Relaxed structures: Pm-3m ScAl3(100) on P21/m HfSe3(001)

6 cells of ScAl3(100) on 5 of HfSe3(001), with [012] along [120]; the film is strained by +2.0% and −1.8% in the plane and +0.1% along its normal. The learned potential PET-MAD placed the film on the substrate, for up to three pairs of terminations. DFT then relaxed up to 6 Å on each side of the interface, with the rest of the substrate held and the rest of the film rigid, and the same atoms of each slab alone.

The interface (54 Al, 30 Hf, 18 Sc and 90 Se atoms), relaxed in r2SCAN+rVV10:
192
Lattice="-7.4461 5.3766 0 -3.723 -10.7531 0 0 0 51.2" pbc="T T F"
Se -6.521 -8.61 6.83
Se -10.237 -5.59 6.809
Se -6.514 -5.59 6.809
Se -2.791 -5.59 6.809
Se -10.245 -3.234 6.83
Se -6.521 -3.234 6.83
Se -2.799 -3.234 6.83
Se -6.514 -0.213 6.809
Se -2.791 -0.213 6.809
Se -6.521 2.143 6.83
Hf -4.657 -9.793 8.43
Hf -8.38 -4.417 8.43
Hf -4.657 -4.417 8.43
Hf -8.38 0.96 8.43
Hf -4.657 0.96 8.43
Se -8.377 -7.104 9.42
Se -4.654 -7.104 9.42
Se -8.377 -1.727 9.42
Se -4.654 -1.727 9.42
Se -0.931 -1.727 9.42
Se -10.239 -4.42 10.4
Se -6.516 -4.42 10.4
Se -2.793 -4.42 10.4
Se -6.516 0.956 10.4
Se -2.793 0.956 10.4
Hf -6.515 -7.108 11.387
Hf -2.792 -7.108 11.387
Hf -6.515 -1.731 11.387
Hf -2.792 -1.731 11.387
Hf -6.515 3.645 11.387
Se -4.654 -8.302 12.985
Se -8.377 -5.937 13.017
Se -4.654 -5.937 13.017
Se -8.377 -2.925 12.985
Se -4.654 -2.925 12.985
Se -8.377 -0.561 13.017
Se -4.654 -0.561 13.017
Se -0.931 -0.561 13.017
Se -8.377 2.452 12.985
Se -4.654 2.452 12.985
Se -10.238 -4.363 16.228
Se -6.515 -4.363 16.228
Se -2.792 -4.363 16.228
Se -6.515 1.014 16.228
Se -2.792 1.014 16.228
Se -6.515 -7.375 16.26
Se -2.792 -7.375 16.26
Se -6.515 -1.999 16.26
Se -2.792 -1.999 16.26
Se -6.515 3.378 16.26
Hf -4.654 -8.569 17.857
Hf -8.377 -3.192 17.857
Hf -4.654 -3.192 17.857
Hf -8.377 2.184 17.857
Hf -4.654 2.184 17.857
Se -8.377 -5.878 18.836
Se -4.654 -5.878 18.836
Se -8.377 -0.501 18.836
Se -4.654 -0.501 18.836
Se -0.931 -0.501 18.836
Se -6.515 -8.568 19.824
Se -10.238 -3.192 19.824
Se -6.515 -3.192 19.824
Se -2.792 -3.192 19.824
Se -6.515 2.185 19.824
Hf -10.238 -5.877 20.803
Hf -6.515 -5.877 20.803
Hf -2.792 -5.877 20.803
Hf -6.515 -0.5 20.803
Hf -2.792 -0.5 20.803
Se -8.377 -7.071 22.4
Se -4.654 -7.071 22.4
Se -8.377 -4.706 22.432
Se -4.654 -4.706 22.432
Se -8.377 -1.694 22.4
Se -4.654 -1.694 22.4
Se -0.931 -1.694 22.4
Se -8.377 0.67 22.432
Se -4.654 0.67 22.432
Se -0.931 0.67 22.432
Se -6.515 -8.509 25.643
Se -10.238 -3.132 25.643
Se -6.515 -3.132 25.643
Se -2.792 -3.132 25.643
Se -6.515 2.244 25.643
Se -6.515 -6.144 25.675
Se -2.792 -6.144 25.675
Se -6.515 -0.768 25.675
Se -2.792 -0.768 25.675
Se -6.515 4.609 25.675
Hf -8.377 -7.338 27.273
Hf -4.654 -7.338 27.273
Hf -8.377 -1.961 27.273
Hf -4.654 -1.961 27.273
Hf -0.931 -1.961 27.273
Se -4.624 -10.029 28.287
Se -8.355 -4.652 28.283
Se -4.674 -4.644 28.284
Se -8.406 0.733 28.287
Se -4.654 0.728 28.26
Se -6.53 -7.335 29.229
Se -2.792 -7.338 29.231
Se -6.5 -1.964 29.229
Se -2.79 -1.968 29.246
Se -6.517 3.422 29.246
Hf -2.868 -4.666 30.242
Hf -10.162 -4.63 30.241
Hf -6.524 0.739 30.191
Hf -2.783 0.718 30.19
Hf -6.515 -4.648 30.28
Se -4.652 -8.701 31.694
Se -8.378 -0.598 31.694
Se -4.641 -0.576 31.741
Se -4.666 2.032 31.741
Se -4.702 -6.064 31.803
Se -8.328 -3.233 31.802
Se -0.883 -0.592 31.829
Se -8.423 2.049 31.831
Se -8.374 -6.01 31.889
Se -4.656 -3.284 31.889
Sc -6.515 -4.646 33.781
Sc -2.82 -2.909 34.057
Sc -4.653 0.729 34.143
Sc -6.487 4.369 34.057
Sc -4.665 -8.19 34.298
Sc -8.364 -1.104 34.299
Al -1.876 -0.153 34.443
Al -7.43 1.613 34.443
Al -7.39 -7.351 34.47
Al -3.681 -5.564 34.477
Al -9.348 -3.73 34.478
Al -5.639 -1.943 34.471
Al -3.731 -10.051 36.3
Al -5.603 -6.38 36.297
Al -8.344 -5.542 36.265
Al -1.852 -4.62 36.3
Al -4.685 -3.752 36.265
Al -7.426 -2.914 36.297
Al -0.93 -1.958 36.255
Al -3.729 -1.086 36.273
Al -6.503 -0.17 36.337
Al -2.803 1.629 36.337
Al -5.577 2.545 36.272
Al -2.792 -7.335 36.362
Sc -4.646 -8.232 38.371
Al -7.447 -7.331 38.354
Al -3.734 -5.534 38.367
Sc -6.514 -4.647 38.402
Al -9.296 -3.76 38.367
Sc -2.784 -2.853 38.367
Al -5.582 -1.963 38.354
Sc -8.382 -1.062 38.371
Al -1.866 -0.169 38.358
Sc -4.653 0.73 38.368
Al -7.441 1.628 38.358
Sc -6.522 4.312 38.367
Al -3.722 -10.025 40.423
Al -2.792 -7.334 40.426
Al -5.583 -6.441 40.423
Al -8.376 -5.541 40.426
Al -1.86 -4.648 40.423
Al -4.653 -3.749 40.426
Al -7.445 -2.856 40.423
Al -0.93 -1.957 40.426
Al -3.722 -1.064 40.423
Al -6.515 -0.165 40.426
Al -2.792 1.627 40.426
Al -5.583 2.52 40.423
Sc -4.655 -8.231 42.449
Sc -6.517 -4.647 42.449
Sc -2.794 -2.855 42.449
Sc -8.378 -1.062 42.449
Sc -4.655 0.73 42.449
Sc -6.517 4.314 42.449
Al -7.447 -7.335 42.511
Al -3.724 -5.543 42.511
Al -9.308 -3.751 42.511
Al -5.585 -1.958 42.511
Al -1.862 -0.166 42.511
Al -7.447 1.626 42.511
Al -2.793 -7.332 44.547
Al -8.378 -5.54 44.547
Al -4.655 -3.748 44.547
Al -0.932 -1.955 44.547
Al -6.516 -0.163 44.547
Al -2.793 1.629 44.547
Al -3.722 -10.022 44.554
Al -5.583 -6.438 44.554
Al -1.86 -4.646 44.554
Al -7.445 -2.853 44.554
Al -3.722 -1.061 44.554
Al -5.583 2.523 44.554

The strained slab of Pm-3m ScAl3(100) alone (54 Al and 18 Sc atoms), relaxed in r2SCAN+rVV10:
72
Lattice="-7.4461 5.3766 0 -3.723 -10.7531 0 0 0 24" pbc="T T F"
Sc -4.651 -8.23 6.834
Sc -6.513 -4.646 6.834
Sc -2.79 -2.854 6.834
Sc -8.374 -1.062 6.834
Sc -4.652 0.731 6.834
Sc -6.513 4.315 6.834
Al -7.444 -7.334 6.938
Al -3.721 -5.542 6.938
Al -9.306 -3.75 6.938
Al -5.582 -1.957 6.938
Al -1.86 -0.165 6.938
Al -7.444 1.627 6.938
Al -3.721 -10.023 8.88
Al -2.79 -7.334 8.884
Al -5.582 -6.439 8.88
Al -8.374 -5.542 8.884
Al -1.859 -4.646 8.88
Al -4.651 -3.75 8.884
Al -7.444 -2.854 8.88
Al -0.928 -1.958 8.884
Al -3.721 -1.062 8.88
Al -6.513 -0.166 8.884
Al -2.79 1.627 8.884
Al -5.582 2.522 8.88
Sc -4.651 -8.231 10.952
Al -7.444 -7.335 10.966
Al -3.721 -5.543 10.966
Sc -6.513 -4.647 10.952
Al -9.305 -3.751 10.966
Sc -2.79 -2.855 10.952
Al -5.582 -1.958 10.966
Sc -8.374 -1.063 10.952
Al -1.859 -0.166 10.966
Sc -4.651 0.73 10.952
Al -7.444 1.626 10.966
Sc -6.513 4.314 10.952
Al -3.72 -10.025 13.003
Al -2.79 -7.334 13.005
Al -5.582 -6.441 13.003
Al -8.374 -5.542 13.005
Al -1.859 -4.649 13.003
Al -4.651 -3.75 13.005
Al -7.443 -2.857 13.003
Al -0.928 -1.958 13.005
Al -3.72 -1.064 13.003
Al -6.513 -0.165 13.005
Al -2.79 1.627 13.005
Al -5.582 2.52 13.003
Sc -4.654 -8.232 15.029
Sc -6.515 -4.647 15.029
Sc -2.792 -2.855 15.029
Sc -8.377 -1.063 15.029
Sc -4.654 0.729 15.029
Sc -6.515 4.314 15.029
Al -7.445 -7.335 15.091
Al -3.722 -5.543 15.091
Al -9.307 -3.751 15.091
Al -5.583 -1.959 15.091
Al -1.861 -0.167 15.091
Al -7.445 1.626 15.091
Al -3.72 -10.023 17.134
Al -2.791 -7.332 17.127
Al -5.581 -6.438 17.134
Al -8.376 -5.54 17.127
Al -1.858 -4.646 17.134
Al -4.653 -3.748 17.127
Al -7.443 -2.854 17.134
Al -0.93 -1.956 17.127
Al -3.72 -1.062 17.134
Al -6.515 -0.164 17.127
Al -2.791 1.628 17.127
Al -5.581 2.523 17.134

The interface (54 Al, 30 Hf, 18 Sc and 90 Se atoms), relaxed in r2SCAN+rVV10:
192
Lattice="-7.4461 5.3766 0 -3.723 -10.7531 0 0 0 51.2" pbc="T T F"
Se -6.521 -8.61 6.817
Se -10.237 -5.59 6.796
Se -6.514 -5.59 6.796
Se -2.791 -5.59 6.796
Se -10.245 -3.234 6.817
Se -6.521 -3.234 6.817
Se -2.799 -3.234 6.817
Se -6.514 -0.213 6.796
Se -2.791 -0.213 6.796
Se -6.521 2.143 6.817
Hf -4.657 -9.793 8.417
Hf -8.38 -4.417 8.417
Hf -4.657 -4.417 8.417
Hf -8.38 0.96 8.417
Hf -4.657 0.96 8.417
Se -8.377 -7.104 9.407
Se -4.654 -7.104 9.407
Se -8.377 -1.727 9.407
Se -4.654 -1.727 9.407
Se -0.931 -1.727 9.407
Se -10.239 -4.42 10.387
Se -6.516 -4.42 10.387
Se -2.793 -4.42 10.387
Se -6.516 0.956 10.387
Se -2.793 0.956 10.387
Hf -6.515 -7.108 11.374
Hf -2.792 -7.108 11.374
Hf -6.515 -1.731 11.374
Hf -2.792 -1.731 11.374
Hf -6.515 3.645 11.374
Se -4.654 -8.302 12.972
Se -8.377 -5.937 13.004
Se -4.654 -5.937 13.004
Se -8.377 -2.925 12.972
Se -4.654 -2.925 12.972
Se -8.377 -0.561 13.004
Se -4.654 -0.561 13.004
Se -0.931 -0.561 13.004
Se -8.377 2.452 12.972
Se -4.654 2.452 12.972
Se -6.515 -7.375 16.247
Se -2.792 -7.375 16.247
Se -10.238 -4.363 16.215
Se -6.515 -4.363 16.215
Se -2.792 -4.363 16.215
Se -6.515 -1.999 16.247
Se -2.792 -1.999 16.247
Se -6.515 1.014 16.215
Se -2.792 1.014 16.215
Se -6.515 3.378 16.247
Hf -4.654 -8.569 17.844
Hf -8.377 -3.192 17.844
Hf -4.654 -3.192 17.844
Hf -8.377 2.184 17.844
Hf -4.654 2.184 17.844
Se -8.377 -5.878 18.823
Se -4.654 -5.878 18.823
Se -8.377 -0.501 18.823
Se -4.654 -0.501 18.823
Se -0.931 -0.501 18.823
Se -6.515 -8.568 19.811
Se -10.238 -3.192 19.811
Se -6.515 -3.192 19.811
Se -2.792 -3.192 19.811
Se -6.515 2.185 19.811
Hf -10.238 -5.877 20.79
Hf -6.515 -5.877 20.79
Hf -2.792 -5.877 20.79
Hf -6.515 -0.5 20.79
Hf -2.792 -0.5 20.79
Se -8.377 -7.071 22.387
Se -4.654 -7.071 22.387
Se -8.377 -4.706 22.419
Se -4.654 -4.706 22.419
Se -8.377 -1.694 22.387
Se -4.654 -1.694 22.387
Se -0.931 -1.694 22.387
Se -8.377 0.67 22.419
Se -4.654 0.67 22.419
Se -0.931 0.67 22.419
Se -6.515 -8.509 25.63
Se -10.238 -3.132 25.63
Se -6.515 -3.132 25.63
Se -2.792 -3.132 25.63
Se -6.515 2.244 25.63
Se -6.515 -6.144 25.662
Se -2.792 -6.144 25.662
Se -6.515 -0.768 25.662
Se -2.792 -0.768 25.662
Se -6.515 4.609 25.662
Hf -8.377 -7.338 27.26
Hf -4.654 -7.338 27.26
Hf -8.377 -1.961 27.26
Hf -4.654 -1.961 27.26
Hf -0.931 -1.961 27.26
Se -4.648 -10.013 28.293
Se -8.393 -4.658 28.293
Se -4.677 -4.645 28.286
Se -8.377 0.729 28.269
Se -4.623 0.716 28.263
Se -6.506 -7.331 29.229
Se -2.79 -7.335 29.235
Se -6.508 -1.963 29.229
Se -2.792 -1.961 29.223
Se -6.54 3.403 29.21
Hf -6.549 -4.676 30.241
Hf -2.803 -4.662 30.197
Hf -6.478 0.735 30.188
Hf -2.779 0.771 30.241
Hf -10.249 -4.664 30.261
Se -4.645 -3.294 31.746
Se -0.949 -0.666 31.747
Se -4.683 2.109 31.666
Se -4.612 -8.572 31.841
Se -8.458 -6.134 31.752
Se -4.681 -5.928 31.823
Se -8.387 -3.354 31.789
Se -8.307 -0.61 31.769
Se -4.577 -0.509 31.844
Se -8.419 1.961 31.826
Al -3.74 -8.603 34.242
Al -8.37 -4.113 34.194
Al -4.65 -2.557 34.206
Al -7.469 -1.32 34.246
Al -0.909 -0.633 34.232
Al -3.816 0.256 34.234
Al -5.555 3.858 34.244
Al -5.546 -5.297 34.252
Al -1.807 -3.411 34.276
Al -6.536 -7.833 34.392
Al -2.778 -6.032 34.402
Al -6.502 1.246 34.414
Sc -10.224 -5.072 36.23
Sc -6.513 -3.32 36.211
Sc -2.8 -1.557 36.224
Al -1.856 1.152 36.219
Al -7.451 -6.015 36.254
Al -3.73 -4.257 36.252
Al -9.289 -2.388 36.265
Al -5.579 -0.619 36.254
Al -7.437 2.969 36.271
Sc -4.654 -6.932 36.399
Sc -8.369 0.291 36.402
Sc -4.646 2.063 36.361
Al -3.708 -8.708 38.336
Al -5.589 -5.101 38.328
Al -8.366 -4.213 38.311
Al -1.868 -3.303 38.336
Al -4.656 -2.424 38.308
Al -7.438 -1.537 38.331
Al -0.928 -0.625 38.313
Al -3.707 0.253 38.321
Al -5.586 3.868 38.327
Al -6.516 -7.802 38.368
Al -2.789 -6.007 38.376
Al -6.504 1.167 38.367
Sc -4.649 -6.902 40.381
Al -7.441 -6.006 40.384
Sc -10.234 -5.109 40.381
Al -3.718 -4.214 40.384
Sc -6.511 -3.317 40.381
Al -9.303 -2.422 40.384
Sc -2.788 -1.525 40.381
Al -5.58 -0.629 40.384
Sc -8.373 0.267 40.381
Al -1.857 1.163 40.384
Sc -4.649 2.059 40.381
Al -7.441 2.955 40.384
Al -3.718 -8.689 42.451
Al -6.512 -7.792 42.451
Al -2.789 -6 42.451
Al -5.579 -5.105 42.451
Al -8.373 -4.207 42.451
Al -1.856 -3.313 42.451
Al -4.65 -2.415 42.451
Al -7.441 -1.521 42.451
Al -0.927 -0.623 42.451
Al -3.718 0.272 42.451
Al -6.512 1.169 42.451
Al -5.579 3.856 42.451
Sc -4.652 -6.897 44.46
Al -7.442 -5.999 44.48
Sc -10.236 -5.105 44.46
Al -3.719 -4.207 44.48
Sc -6.513 -3.313 44.46
Al -9.304 -2.415 44.48
Sc -2.79 -1.521 44.46
Al -5.581 -0.623 44.48
Sc -8.375 0.272 44.46
Al -1.858 1.17 44.48
Sc -4.652 2.064 44.46
Al -7.442 2.962 44.48

The strained slab of Pm-3m ScAl3(100) alone (54 Al and 18 Sc atoms), relaxed in r2SCAN+rVV10:
72
Lattice="-7.4461 5.3766 0 -3.723 -10.7531 0 0 0 24" pbc="T T F"
Al -3.723 -8.69 6.865
Al -6.517 -7.793 6.873
Al -2.794 -6 6.873
Al -5.584 -5.106 6.865
Al -8.378 -4.208 6.873
Al -1.861 -3.314 6.865
Al -4.655 -2.416 6.873
Al -7.446 -1.522 6.865
Al -0.932 -0.624 6.873
Al -3.723 0.27 6.865
Al -6.517 1.168 6.873
Al -5.584 3.855 6.865
Al -7.449 -6.004 8.908
Al -3.726 -4.212 8.908
Al -9.31 -2.419 8.908
Al -5.587 -0.627 8.908
Al -1.864 1.165 8.908
Al -7.449 2.957 8.908
Sc -4.656 -6.899 8.973
Sc -10.241 -5.107 8.973
Sc -6.518 -3.315 8.973
Sc -2.795 -1.523 8.973
Sc -8.379 0.269 8.973
Sc -4.656 2.062 8.973
Al -3.724 -8.693 10.998
Al -6.517 -7.794 10.996
Al -2.794 -6.002 10.996
Al -5.586 -5.109 10.998
Al -8.378 -4.21 10.996
Al -1.863 -3.317 10.998
Al -4.655 -2.418 10.996
Al -7.447 -1.524 10.998
Al -0.932 -0.626 10.996
Al -3.724 0.268 10.998
Al -6.517 1.167 10.996
Al -5.586 3.852 10.998
Sc -4.654 -6.899 13.035
Al -7.445 -6.004 13.039
Sc -10.238 -5.107 13.035
Al -3.722 -4.212 13.039
Sc -6.515 -3.315 13.035
Al -9.307 -2.42 13.039
Sc -2.792 -1.523 13.035
Al -5.584 -0.627 13.039
Sc -8.377 0.269 13.035
Al -1.861 1.165 13.039
Sc -4.654 2.062 13.035
Al -7.445 2.957 13.039
Al -3.722 -8.687 15.105
Al -6.516 -7.79 15.105
Al -2.793 -5.997 15.105
Al -5.583 -5.103 15.105
Al -8.377 -4.205 15.105
Al -1.86 -3.311 15.105
Al -4.654 -2.413 15.105
Al -7.445 -1.519 15.105
Al -0.931 -0.621 15.105
Al -3.722 0.274 15.105
Al -6.516 1.171 15.105
Al -5.583 3.858 15.105
Sc -4.656 -6.895 17.114
Al -7.446 -5.997 17.134
Sc -10.24 -5.103 17.114
Al -3.723 -4.205 17.134
Sc -6.517 -3.311 17.114
Al -9.308 -2.413 17.134
Sc -2.794 -1.518 17.114
Al -5.585 -0.621 17.134
Sc -8.379 0.274 17.114
Al -1.862 1.172 17.134
Sc -4.656 2.066 17.114
Al -7.446 2.964 17.134
